Relaxed crystal structures

Li7Pd (Fm-3m), relaxed in r2SCAN:
{"group": "Fm-3m", "cell": {"a": 8.108}, "sites": [["Pd", "4a", 0, 0, 0], ["Li", "4b", 0.5, 0.5, 0.5], ["Li", "24d", 0, 0.25, 0.25]]}

Li7Rh (Fm-3m), relaxed in r2SCAN:
{"group": "Fm-3m", "cell": {"a": 7.936}, "sites": [["Rh", "4a", 0, 0, 0], ["Li", "4b", 0.5, 0.5, 0.5], ["Li", "24d", 0, 0.25, 0.25]]}

Li7Rh (P-6m2), relaxed in r2SCAN:
{"group": "P-6m2", "cell": {"a": 5.671, "c": 4.572}, "sites": [["Rh", "1a", 0, 0, 0], ["Li", "3j", 0.4978, 0.5022, 0], ["Li", "3k", 0.1507, 0.8493, 0.5], ["Li", "1f", "2/3", "1/3", 0.5]]}

Li7Rh (P4/mmm), relaxed in r2SCAN:
{"group": "P4/mmm", "cell": {"a": 4.354, "c": 6.951}, "sites": [["Li", "1a", 0, 0, 0], ["Li", "1b", 0, 0, 0.5], ["Li", "1c", 0.5, 0.5, 0], ["Li", "4i", 0, 0.5, 0.2906], ["Rh", "1d", 0.5, 0.5, 0.5]]}

Li7Ag (Cmmm), relaxed in r2SCAN:
{"group": "Cmmm", "cell": {"a": 8.197, "b": 5.941, "c": 6.04}, "sites": [["Ag", "2a", 0, 0, 0], ["Li", "2b", 0.5, 0, 0], ["Li", "2c", 0.5, 0, 0.5], ["Li", "2d", 0, 0, 0.5], ["Li", "8m", 0.25, 0.25, 0.2343]]}

Li7Pd (P-6m2), relaxed in r2SCAN:
{"group": "P-6m2", "cell": {"a": 5.805, "c": 4.622}, "sites": [["Pd", "1a", 0, 0, 0], ["Li", "3j", 0.4982, 0.5018, 0], ["Li", "3k", 0.1533, 0.8467, 0.5], ["Li", "1f", "2/3", "1/3", 0.5]]}

Li7Pt (P-6m2), relaxed in r2SCAN:
{"group": "P-6m2", "cell": {"a": 5.707, "c": 4.541}, "sites": [["Pt", "1a", 0, 0, 0], ["Li", "3j", 0.4972, 0.5028, 0], ["Li", "3k", 0.1505, 0.8495, 0.5], ["Li", "1f", "2/3", "1/3", 0.5]]}

Li7Rh (P63/mmc), relaxed in r2SCAN:
{"group": "P6_3/mmc", "cell": {"a": 5.66, "c": 9.168}, "sites": [["Rh", "2a", 0, 0, 0], ["Li", "6g", 0.5, 0, 0], ["Li", "6h", 0.1508, 0.3016, 0.25], ["Li", "2d", "1/3", "2/3", 0.75]]}

Li7Rh (P21/m), relaxed in r2SCAN:
{"group": "P2_1/m", "cell": {"a": 7.465, "b": 4.598, "c": 7.81, "beta": 98.59}, "sites": [["Rh", "2e", 0.7415, 0.25, 0.8509], ["Li", "2e", 0.0937, 0.25, 0.9909], ["Li", "2e", 0.4493, 0.25, 0.0842], ["Li", "2e", 0.8261, 0.25, 0.1841], ["Li", "2e", 0.2341, 0.25, 0.3215], ["Li", "2e", 0.6315, 0.25, 0.5011], ["Li", "2e", 0.988, 0.25, 0.6289], ["Li", "2e", 0.4029, 0.25, 0.7383]]}

Li7Rh (I41/amd), relaxed in r2SCAN:
{"group": "I4_1/amd", "origin": 1, "cell": {"a": 6.356, "c": 12.925}, "sites": [["Rh", "4a", 0, 0, 0], ["Li", "4b", 0, 0, 0.5], ["Li", "8e", 0, 0, 0.2609], ["Li", "16f", 0.2063, 0.25, 0.125]]}

Li7Rh (Fmm2), relaxed in r2SCAN:
{"group": "Fmm2", "cell": {"a": 5.579, "b": 9.209, "c": 10.031}, "sites": [["Rh", "4a", 0, 0, 0], ["Li", "4a", 0, 0, 0.5117], ["Li", "8d", 0.2601, 0, 0.2619], ["Li", "8c", 0, 0.2234, 0.1534], ["Li", "8b", 0.25, 0.25, 0.9223]]}

Li7Rh (Cmm2), relaxed in r2SCAN:
{"group": "Cmm2", "cell": {"a": 5.596, "b": 9.195, "c": 5.015}, "sites": [["Rh", "2a", 0, 0, 0], ["Li", "2b", 0, 0.5, 0.0297], ["Li", "4d", 0.235, 0, 0.5249], ["Li", "4e", 0, 0.2257, 0.3079], ["Li", "4c", 0.25, 0.25, 0.8454]]}

Li7Rh (Pmna), relaxed in r2SCAN:
{"group": "Pmna", "cell": {"a": 5.637, "b": 4.957, "c": 9.183}, "sites": [["Rh", "2a", 0, 0, 0], ["Li", "2b", 0.5, 0, 0], ["Li", "4f", 0.2316, 0.5, 0], ["Li", "4g", 0.25, 0.8297, 0.25], ["Li", "4h", 0, 0.2938, 0.2309]]}

Li7Ir (Fm-3m), relaxed in r2SCAN:
{"group": "Fm-3m", "cell": {"a": 7.809}, "sites": [["Ir", "4a", 0, 0, 0], ["Li", "4b", 0.5, 0.5, 0.5], ["Li", "24d", 0, 0.25, 0.25]]}

Li7Ni (Fm-3m), relaxed in r2SCAN:
{"group": "Fm-3m", "cell": {"a": 8.046}, "sites": [["Ni", "4a", 0, 0, 0], ["Li", "4b", 0.5, 0.5, 0.5], ["Li", "24d", 0, 0.25, 0.25]]}
